Relaxed structures: Pbam PbZrO3(001) on P4mm BaTiO3(100)

1 cell of PbZrO3(001) on 4 of BaTiO3(100), with [100] along [011]; the film is strained by −3.0% and −4.6% in the plane and +3.2% along its normal. The learned potential PET-MAD placed the film on the substrate, for up to three pairs of terminations. DFT then relaxed up to 6 Å on each side of the interface, with the rest of the substrate held and the rest of the film rigid, and the same atoms of each slab alone.

The strained slab of Pbam PbZrO3(001) alone (72 O, 24 Pb and 24 Zr atoms), relaxed in r2SCAN+rVV10:
120
Lattice="3.9762 4.0379 0 -7.9523 8.0758 0 0 0 38.4" pbc="T T F"
O -1.974 9.923 7.169
O -2.063 2.1 7.638
O 0.306 3.76 7.642
O -2.087 5.525 7.616
O -4.184 11.866 7.733
Zr -0.072 1.751 7.893
Zr -0.094 5.722 7.896
Zr -4.099 5.848 7.887
O -3.868 7.825 7.863
Zr -3.834 9.824 7.899
O -5.939 9.739 8.142
O -0.239 7.787 8.247
Pb 1.955 3.64 9.543
Pb -2.192 3.705 9.593
O -0.267 1.875 9.88
O 0.059 5.535 9.886
O -4.347 5.923 9.908
O -3.584 9.844 9.892
Pb -1.912 7.843 10.015
Pb -5.922 7.931 9.978
O 0.172 7.799 11.549
O -5.955 10.06 11.487
Zr -0.013 1.764 11.999
Zr -4.004 5.752 12.038
Zr -0.015 5.761 12.012
O -2.027 6.062 11.951
O -7.631 7.813 12.001
Zr -4.016 9.86 12.039
O -4.455 7.775 12.095
O -2.058 9.341 12.253
O 0.014 3.784 12.383
O 2.002 5.807 12.373
O 0.417 1.682 14.121
Pb -2.101 3.629 14.119
Pb 1.863 3.646 14.12
O -3.95 5.315 14.12
O -0.111 6.204 14.121
Pb -5.919 7.86 14.123
Pb -1.952 7.883 14.123
O -4.474 9.825 14.121
O -1.99 2.04 15.931
O -2.067 9.477 15.931
O 0.268 3.775 15.984
O -4.326 7.738 15.992
Zr -0.043 1.722 16.247
Zr -0.033 5.75 16.245
Zr -4.023 5.763 16.242
Zr -4.013 9.791 16.246
O -2.029 5.745 16.423
O -4.016 11.814 16.362
O -0.048 7.775 16.697
O -6.004 9.796 16.729
Pb -2.181 3.638 18.349
O -0.272 1.996 18.35
Pb 1.866 3.588 18.351
O 0.31 5.577 18.35
O -4.37 5.933 18.35
Pb -5.92 7.915 18.352
Pb -1.878 7.875 18.352
O -3.785 9.524 18.35
O -0.042 7.776 20.005
O -6.004 9.8 19.971
O -2.029 5.751 20.279
O -4.013 11.813 20.339
Zr -0.042 1.721 20.456
Zr -4.023 5.763 20.458
Zr -0.034 5.75 20.457
Zr -4.013 9.79 20.455
O 0.262 3.775 20.716
O -4.33 7.737 20.709
O -1.99 2.029 20.774
O -2.067 9.475 20.769
O 0.417 1.682 22.58
Pb -2.101 3.629 22.579
Pb 1.863 3.646 22.579
O -3.95 5.315 22.579
O -0.111 6.204 22.58
Pb -5.919 7.86 22.582
Pb -1.952 7.883 22.582
O -4.474 9.825 22.58
O -1.99 2.04 24.39
O 0.268 3.775 24.443
O -2.067 9.477 24.39
O -4.326 7.738 24.451
Zr -0.043 1.722 24.707
Zr -0.033 5.75 24.704
Zr -4.023 5.763 24.701
Zr -4.013 9.791 24.705
O -4.016 11.814 24.821
O -2.029 5.745 24.882
O -0.048 7.775 25.157
O -6.004 9.796 25.188
O -0.325 1.963 26.807
Pb 1.906 3.617 26.788
Pb -2.169 3.68 26.786
O 0.299 5.527 26.804
O -4.358 5.982 26.803
Pb -1.895 7.831 26.784
Pb -5.965 7.893 26.79
O -3.729 9.555 26.807
O -0.046 7.773 28.283
O -6.005 9.797 28.283
O -2.03 5.744 28.759
Zr -0.026 1.744 28.91
Zr -4.048 5.736 28.907
Zr -0.013 5.776 28.908
Zr -4.032 9.771 28.909
O -4.01 11.814 28.854
O 0.509 3.816 29.248
O -4.566 7.696 29.24
O -1.956 2.293 29.291
O -2.104 9.22 29.294
O 0.552 1.599 30.933
O -3.86 5.14 30.926
O -0.201 6.376 30.925
O -4.62 9.908 30.929
Pb -2.288 3.544 31.205
Pb 1.788 3.465 31.172
Pb -5.856 8.037 31.157
Pb -1.772 7.975 31.212

The interface (20 Ba, 132 O, 24 Pb, 20 Ti and 24 Zr atoms), relaxed in r2SCAN+rVV10:
220
Lattice="3.9762 4.0379 0 -7.9523 8.0758 0 0 0 57.6" pbc="T T F"
Ba 0.01 0.02 6.949
Ba -3.967 4.058 6.949
Ba 0.01 4.058 6.949
O -1.995 6.006 6.904
O 1.981 6.006 6.904
Ba -3.966 8.096 6.949
O -5.971 10.044 6.904
O -1.995 10.044 6.904
O -0.009 1.98 8.815
Ti -1.972 2.074 8.797
Ti 2.004 2.074 8.797
O -1.99 3.969 8.807
O 1.986 3.969 8.807
O -3.985 6.018 8.815
O -0.009 6.018 8.815
Ti -5.949 6.112 8.797
Ti -1.972 6.112 8.797
O -5.966 8.007 8.807
O -1.99 8.007 8.807
O -3.985 10.056 8.815
O -1.99 6.01 10.844
O 1.986 6.01 10.844
O -5.966 10.048 10.844
O -1.99 10.048 10.844
Ba 0.004 0.014 10.854
Ba -3.973 4.052 10.854
Ba 0.004 4.052 10.854
Ba -3.973 8.089 10.854
O 0 1.974 12.815
Ti -1.988 2.087 12.815
Ti 1.988 2.087 12.815
O -1.988 3.953 12.815
O 1.988 3.953 12.815
O -3.976 6.012 12.815
O 0 6.012 12.815
Ti -5.964 6.125 12.815
Ti -1.988 6.125 12.815
O -5.964 7.991 12.815
O -1.988 7.991 12.815
O -3.976 10.05 12.815
Ba 0 0.013 14.803
Ba -3.976 4.051 14.803
Ba 0 4.051 14.803
O -1.988 6.012 14.803
O 1.988 6.012 14.803
Ba -3.976 8.088 14.803
O -5.964 10.05 14.803
O -1.988 10.05 14.803
O 0 1.974 16.791
Ti -1.988 2.087 16.791
Ti 1.988 2.087 16.791
O -1.988 3.953 16.791
O 1.988 3.953 16.791
O -3.976 6.012 16.791
O 0 6.012 16.791
Ti -5.964 6.125 16.791
Ti -1.988 6.125 16.791
O -5.964 7.991 16.791
O -1.988 7.991 16.791
O -3.976 10.05 16.791
Ba 0 0.013 18.779
Ba -3.976 4.051 18.779
Ba 0 4.051 18.779
O -1.988 6.012 18.779
O 1.988 6.012 18.779
Ba -3.976 8.088 18.779
O -5.964 10.05 18.779
O -1.988 10.05 18.779
O 0.037 1.97 20.78
Ti -2.044 2.1 20.766
Ti 1.934 2.102 20.763
O -1.974 3.94 20.76
O 2.003 3.942 20.76
O -3.94 6.009 20.777
O 0.035 6.008 20.777
Ti -6.017 6.141 20.765
Ti -2.042 6.14 20.762
O -5.948 7.981 20.759
O -1.973 7.981 20.76
O -3.938 10.048 20.78
O -1.977 5.992 22.745
O -5.953 10.03 22.749
Ba -0.005 0.031 22.786
Ba -3.983 4.071 22.782
Ba -0.011 4.064 22.785
O 1.995 5.989 22.751
Ba -3.98 8.111 22.783
O -1.972 10.036 22.754
O -1.996 3.897 24.619
O 1.991 3.907 24.618
O -5.961 7.946 24.625
O -1.985 7.948 24.619
Ti -2.001 2.152 24.706
Ti 1.99 2.161 24.697
Ti -5.952 6.2 24.708
Ti -1.987 6.2 24.692
O 0 1.935 24.904
O -3.974 5.97 24.906
O 0.001 5.956 24.904
O -3.969 9.998 24.902
O -1.985 5.885 26.632
O 1.979 5.872 26.685
O -5.961 9.933 26.657
O -1.974 9.937 26.693
Zr -0.002 1.732 27.093
Zr -3.953 5.751 27.116
Zr -0.017 5.803 27.125
Zr -3.973 9.816 27.096
O 0.01 7.82 27.424
O -3.951 11.865 27.405
O -0.005 3.784 27.539
O -3.975 7.824 27.521
O 0.368 1.676 29.233
Pb 1.96 3.611 29.209
Pb -1.903 3.867 29.244
O -3.477 5.79 29.236
O -0.501 5.827 29.24
Pb -2.08 7.722 29.222
Pb -6.005 7.89 29.167
O -4.239 9.946 29.232
O 1.969 5.46 30.973
O -5.919 6.182 31.013
O -0.319 3.749 31.164
O -3.593 7.847 31.183
Zr -0.022 1.765 31.371
Zr -3.979 5.813 31.357
Zr 0.025 5.791 31.354
O 0.023 7.821 31.41
Zr -3.934 9.817 31.367
O -5.951 9.859 31.515
O -1.973 5.8 31.836
O -3.969 11.854 31.805
O -0.338 1.937 33.458
Pb -1.888 3.918 33.459
Pb 2.154 3.879 33.459
O 0.246 5.528 33.457
O -4.193 6.076 33.457
Pb -6.101 7.717 33.456
Pb -2.055 7.668 33.458
O -3.611 9.657 33.458
O -1.973 5.804 35.078
O -3.962 11.855 35.112
O 0.018 7.817 35.446
O -5.95 9.831 35.386
Zr 0.008 1.767 35.565
Zr -3.963 5.801 35.563
Zr 0.018 5.794 35.562
Zr -3.954 9.829 35.564
O -0.298 3.741 35.816
O -3.659 7.854 35.824
O 1.964 5.479 35.877
O -5.911 6.108 35.881
O 0.081 1.319 37.687
Pb -1.887 3.864 37.689
Pb 2.079 3.886 37.689
O -3.503 5.762 37.687
O -0.442 5.828 37.687
Pb -6.022 7.708 37.686
Pb -2.058 7.725 37.686
O -4.031 10.284 37.687
O 1.965 5.48 39.498
O -5.911 6.119 39.497
O -3.653 7.855 39.55
O -0.295 3.742 39.558
Zr 0.009 1.767 39.809
Zr -3.964 5.801 39.814
Zr 0.018 5.795 39.812
Zr -3.954 9.829 39.811
O 0.015 7.818 39.928
O -5.949 9.824 39.989
O -1.973 5.8 40.295
O -3.969 11.854 40.264
O -0.338 1.937 41.917
Pb -1.888 3.918 41.918
Pb 2.154 3.879 41.918
O 0.246 5.528 41.916
O -4.193 6.076 41.916
Pb -6.101 7.717 41.915
Pb -2.055 7.668 41.917
O -3.611 9.657 41.917
O -1.973 5.804 43.538
O -3.962 11.855 43.571
O -5.95 9.831 43.845
O 0.018 7.817 43.905
Zr 0.008 1.767 44.025
Zr -3.963 5.801 44.023
Zr 0.018 5.794 44.021
Zr -3.954 9.829 44.023
O -0.298 3.741 44.276
O 1.964 5.479 44.336
O -5.911 6.108 44.34
O -3.659 7.854 44.283
O 0.157 1.235 46.11
Pb -1.891 3.852 46.128
Pb 2.083 3.866 46.136
O -0.524 5.906 46.112
Pb -2.069 7.777 46.149
O -3.611 5.816 46.205
Pb -5.975 7.718 46.154
O -3.967 10.168 46.207
O 1.93 5.843 47.629
O 0.075 3.699 47.654
Zr -0.017 1.764 48.191
Zr 0.011 5.764 48.19
O -5.938 6.394 48.195
O -3.374 7.827 48.204
Zr -3.961 5.721 48.305
Zr -4.039 9.835 48.313
O -0.434 7.763 48.45
O -6.002 9.34 48.479
O 3.429 3.766 48.735
O -1.979 5.231 48.746
O -0.609 2.164 50.165
O 0.411 5.164 50.167
O -4.146 6.25 50.324
Pb -2.312 7.744 50.344
O -3.503 9.639 50.328
Pb -6.025 7.453 50.361
Pb -1.523 4.128 50.704
Pb 2.364 4.249 50.706

The strained slab of Pbam PbZrO3(001) alone (72 O, 24 Pb and 24 Zr atoms), relaxed in r2SCAN+rVV10:
120
Lattice="3.9762 4.0379 0 -7.9523 8.0758 0 0 0 38.4" pbc="T T F"
O -1.958 5.949 7.067
O -7.693 7.823 7.22
O -5.951 10.072 7.697
Zr 0.003 1.633 7.837
Zr -0.122 5.781 7.837
O 1.908 5.462 7.861
Zr -3.784 5.8 7.876
O 0.179 7.808 7.862
Zr -3.957 9.978 7.871
O -0.313 3.694 7.993
O -3.848 7.913 8.089
O -1.85 9.921 8.091
Pb 1.885 3.803 9.699
Pb -5.866 7.75 9.744
O 0.052 1.358 9.818
Pb -1.949 3.673 9.754
O -3.415 5.731 9.85
O -0.417 5.795 9.832
Pb -1.998 7.922 9.777
O -4.069 10.325 9.841
O -5.893 6.055 11.535
O -3.695 7.862 11.648
O -0.312 3.725 11.749
O 1.96 5.435 11.659
Zr -0.011 1.753 11.966
Zr -3.933 5.805 11.969
Zr 0.018 5.773 11.959
Zr -3.943 9.849 11.972
O 0.007 7.813 12.059
O -5.947 9.808 12.077
O -1.962 5.797 12.448
O -3.958 11.852 12.416
O -0.327 1.934 14.069
Pb -1.877 3.916 14.071
Pb 2.165 3.876 14.07
O 0.258 5.525 14.069
O -4.182 6.073 14.069
Pb -6.09 7.715 14.068
Pb -2.044 7.665 14.069
O -3.599 9.654 14.069
O -1.962 5.801 15.69
O -3.951 11.852 15.724
O -5.939 9.828 15.998
O 0.03 7.814 16.058
Zr 0.02 1.764 16.177
Zr -3.951 5.798 16.175
Zr 0.029 5.791 16.173
Zr -3.943 9.827 16.176
O -0.287 3.738 16.428
O -3.648 7.852 16.435
O 1.976 5.476 16.488
O -5.899 6.106 16.493
O 0.092 1.316 18.298
Pb -1.876 3.861 18.301
Pb 2.091 3.884 18.3
O -3.492 5.759 18.299
O -0.431 5.825 18.299
Pb -6.011 7.706 18.297
Pb -2.047 7.722 18.298
O -4.02 10.281 18.299
O 1.976 5.478 20.109
O -5.9 6.116 20.109
O -0.283 3.739 20.17
O -3.641 7.852 20.162
Zr 0.02 1.764 20.42
Zr -3.952 5.799 20.425
Zr 0.03 5.792 20.424
Zr -3.942 9.827 20.423
O 0.027 7.815 20.54
O -5.938 9.821 20.601
O -1.962 5.797 20.907
O -3.958 11.852 20.875
O -0.327 1.934 22.528
Pb -1.877 3.916 22.53
Pb 2.165 3.876 22.529
O 0.258 5.525 22.528
O -4.182 6.073 22.528
Pb -6.09 7.715 22.527
Pb -2.044 7.665 22.529
O -3.599 9.654 22.528
O -1.962 5.801 24.149
O -3.951 11.852 24.183
O 0.03 7.814 24.517
O -5.939 9.828 24.457
Zr 0.02 1.764 24.636
Zr -3.951 5.798 24.634
Zr 0.029 5.791 24.633
Zr -3.943 9.827 24.635
O -0.287 3.738 24.887
O 1.976 5.476 24.947
O -3.648 7.852 24.894
O -5.899 6.106 24.952
O 0.169 1.232 26.722
Pb -1.879 3.849 26.739
Pb 2.095 3.863 26.748
O -0.513 5.904 26.724
O -3.6 5.813 26.816
Pb -5.963 7.715 26.766
Pb -2.058 7.774 26.761
O -3.956 10.165 26.818
O 1.942 5.84 28.24
O 0.086 3.696 28.266
Zr -0.006 1.762 28.802
Zr 0.022 5.761 28.802
O -5.927 6.391 28.807
O -3.362 7.825 28.816
Zr -3.95 5.718 28.917
Zr -4.028 9.832 28.925
O -0.423 7.76 29.062
O -5.991 9.337 29.09
O 3.44 3.763 29.347
O -1.968 5.228 29.358
O -0.598 2.161 30.776
O 0.423 5.162 30.779
O -4.135 6.247 30.936
O -3.492 9.637 30.94
Pb -6.014 7.45 30.973
Pb -2.3 7.741 30.956
Pb -1.512 4.125 31.315
Pb 2.375 4.246 31.317

The interface (20 Ba, 132 O, 24 Pb, 20 Ti and 24 Zr atoms), relaxed in r2SCAN+rVV10:
220
Lattice="3.9762 4.0379 0 -7.9523 8.0758 0 0 0 57.6" pbc="T T F"
O 0.096 1.929 6.958
O -1.941 3.887 6.98
O 2.035 3.887 6.98
O -3.88 5.967 6.958
O 0.096 5.967 6.958
O -5.917 7.925 6.98
O -1.941 7.925 6.98
O -3.88 10.005 6.958
Ti -2.064 2.096 7.091
Ti 1.912 2.096 7.091
Ti -6.04 6.134 7.091
Ti -2.064 6.134 7.091
Ba -0.019 4.047 8.891
Ba 3.957 4.047 8.891
Ba -3.995 8.085 8.891
Ba -0.019 8.085 8.891
O -1.966 6.004 8.971
O 2.011 6.004 8.971
O -5.942 10.042 8.971
O -1.966 10.042 8.971
O 0.048 1.962 10.958
Ti -2.057 2.101 10.976
Ti 1.919 2.101 10.976
O -1.969 3.935 10.961
O 2.007 3.935 10.961
O -3.928 6 10.958
O 0.048 6 10.958
Ti -6.033 6.139 10.976
Ti -2.057 6.139 10.976
O -5.945 7.973 10.961
O -1.969 7.973 10.961
O -3.928 10.038 10.958
Ba 0 0.013 12.944
Ba -3.976 4.051 12.944
Ba 0 4.051 12.944
O -1.988 6.012 12.944
O 1.988 6.012 12.944
Ba -3.976 8.088 12.944
O -5.964 10.05 12.944
O -1.988 10.05 12.944
O 0 1.974 14.932
Ti -1.988 2.087 14.932
Ti 1.988 2.087 14.932
O -1.988 3.953 14.932
O 1.988 3.953 14.932
O -3.976 6.012 14.932
O 0 6.012 14.932
Ti -5.964 6.125 14.932
Ti -1.988 6.125 14.932
O -5.964 7.991 14.932
O -1.988 7.991 14.932
O -3.976 10.05 14.932
Ba 0 0.013 16.92
Ba -3.976 4.051 16.92
Ba 0 4.051 16.92
O -1.988 6.012 16.92
O 1.988 6.012 16.92
Ba -3.976 8.088 16.92
O -5.964 10.05 16.92
O -1.988 10.05 16.92
O 0 1.974 18.908
Ti -1.988 2.087 18.908
Ti 1.988 2.087 18.908
O -1.988 3.953 18.908
O 1.988 3.953 18.908
O -3.976 6.012 18.908
O 0 6.012 18.908
Ti -5.964 6.125 18.908
Ti -1.988 6.125 18.908
O -5.964 7.991 18.908
O -1.988 7.991 18.908
O -3.976 10.05 18.908
Ba -0.011 0.015 20.885
Ba -3.982 4.05 20.885
Ba -0.009 4.052 20.887
O -1.979 6.011 20.893
O 1.988 6.013 20.887
Ba -3.987 8.092 20.886
O -5.949 10.041 20.886
O -1.981 10.048 20.895
O 0.031 1.993 22.86
Ti -2.043 2.094 22.894
Ti 1.927 2.094 22.891
O 2.015 3.947 22.867
O -1.992 3.953 22.893
O -3.939 6.026 22.871
O 0.026 6.001 22.894
Ti -6.014 6.126 22.884
Ti -2.046 6.137 22.884
O -5.961 7.982 22.891
O -1.962 7.991 22.877
O -3.932 10.035 22.899
Ba 0.002 4.038 24.836
Ba 3.956 4.054 24.83
Ba -3.992 8.095 24.839
Ba 0.004 8.07 24.844
O 2.004 5.997 24.851
O -2.027 6.054 24.886
O -1.93 10.024 24.885
O -5.989 10.056 24.853
O -3.983 10.475 26.846
O -1.602 4.008 26.892
Zr -1.995 6.01 27.046
O -0.022 6.44 26.992
O -5.567 8.033 27.038
Zr -2.018 10.074 27.044
O 0.004 1.626 27.069
O 1.637 4.019 27.08
Zr 1.974 6.039 27.069
Zr -5.962 10.063 27.064
O -4.01 5.551 27.176
O -2.45 8.023 27.156
Pb -0.147 3.99 29.13
Pb -3.916 4.058 29.13
Pb -3.941 8.113 29.119
Pb -4.014 11.943 29.137
O -2.028 2.342 29.156
O -1.966 5.64 29.166
O -5.593 10.045 29.156
O -2.407 10.068 29.167
O 0.021 2.414 31.021
O -4.037 5.711 30.994
O 2.393 4.031 31.071
O -2.297 7.992 31.086
Zr 1.949 1.996 31.293
O -0.011 5.914 31.329
Zr -2.031 6.02 31.308
Zr 2.003 5.987 31.297
O -6.072 8.039 31.304
Zr -2.008 10.035 31.303
O -2.031 3.978 31.746
O -4.011 10.037 31.777
O -1.673 1.781 33.399
O 1.721 2.238 33.398
Pb -0.187 3.879 33.397
Pb -3.86 4.079 33.4
O -2.376 6.175 33.399
Pb -3.926 8.156 33.4
O -1.792 9.765 33.399
Pb -4.093 11.905 33.399
O -4.011 10.041 35.02
O -2.024 3.979 35.054
O -0.035 5.992 35.327
O -5.996 8.016 35.387
Zr -2.03 6.005 35.507
Zr 1.96 5.991 35.505
Zr -6.001 10.038 35.505
Zr -2.02 10.031 35.503
O 0.004 2.27 35.823
O 2.255 4.016 35.765
O -4.05 5.678 35.818
O -2.336 7.979 35.758
O -2.093 2.408 37.629
Pb -0.108 3.87 37.627
Pb -3.935 4.086 37.63
O -1.957 5.556 37.628
Pb -3.925 8.101 37.631
O -5.541 9.999 37.629
O -2.48 10.066 37.628
Pb -4.096 11.963 37.627
O 0.003 2.281 39.439
O -4.049 5.68 39.439
O 2.262 4.016 39.491
O -2.333 7.979 39.499
Zr -2.029 6.005 39.75
Zr 1.961 5.991 39.752
Zr -6.002 10.039 39.755
Zr -2.02 10.032 39.754
O -0.035 5.986 39.93
O -5.999 8.017 39.869
O -2.031 3.978 40.205
O -4.011 10.037 40.236
O -1.673 1.781 41.858
O 1.721 2.238 41.858
Pb -0.187 3.879 41.856
Pb -3.86 4.079 41.859
O -2.376 6.175 41.858
Pb -3.926 8.156 41.86
O -1.792 9.765 41.858
Pb -4.093 11.905 41.858
O -2.024 3.979 43.513
O -4.011 10.041 43.479
O -0.035 5.992 43.786
O -5.996 8.016 43.846
Zr -2.03 6.005 43.966
Zr 1.96 5.991 43.964
Zr -6.001 10.038 43.964
Zr -2.02 10.031 43.962
O 2.255 4.016 44.224
O -2.336 7.979 44.217
O 0.004 2.27 44.282
O -4.05 5.678 44.277
O -2.029 2.292 46.148
Pb -0.06 3.879 46.096
Pb 3.845 3.938 46.09
Pb -3.931 4.065 46.077
O -1.881 5.472 46.052
Pb -3.929 8.09 46.069
O -5.649 10.053 46.146
O -2.562 10.144 46.053
O -4.084 6.042 47.57
O -1.963 7.937 47.596
O -0.024 2.555 48.136
O 2.541 3.989 48.146
Zr -2.055 6.002 48.132
Zr -2.027 10.002 48.131
Zr -5.999 9.959 48.247
Zr 1.875 5.996 48.255
O -0.088 5.502 48.42
O -6.448 7.963 48.391
O -2.586 3.966 48.676
O -4.017 9.469 48.687
O -2.647 6.402 50.106
O -1.627 9.402 50.108
O -1.565 1.763 50.269
O 1.768 2.411 50.266
Pb -0.111 3.615 50.303
Pb 3.603 3.906 50.285
Pb -3.65 4.448 50.647
Pb -3.561 8.366 50.645
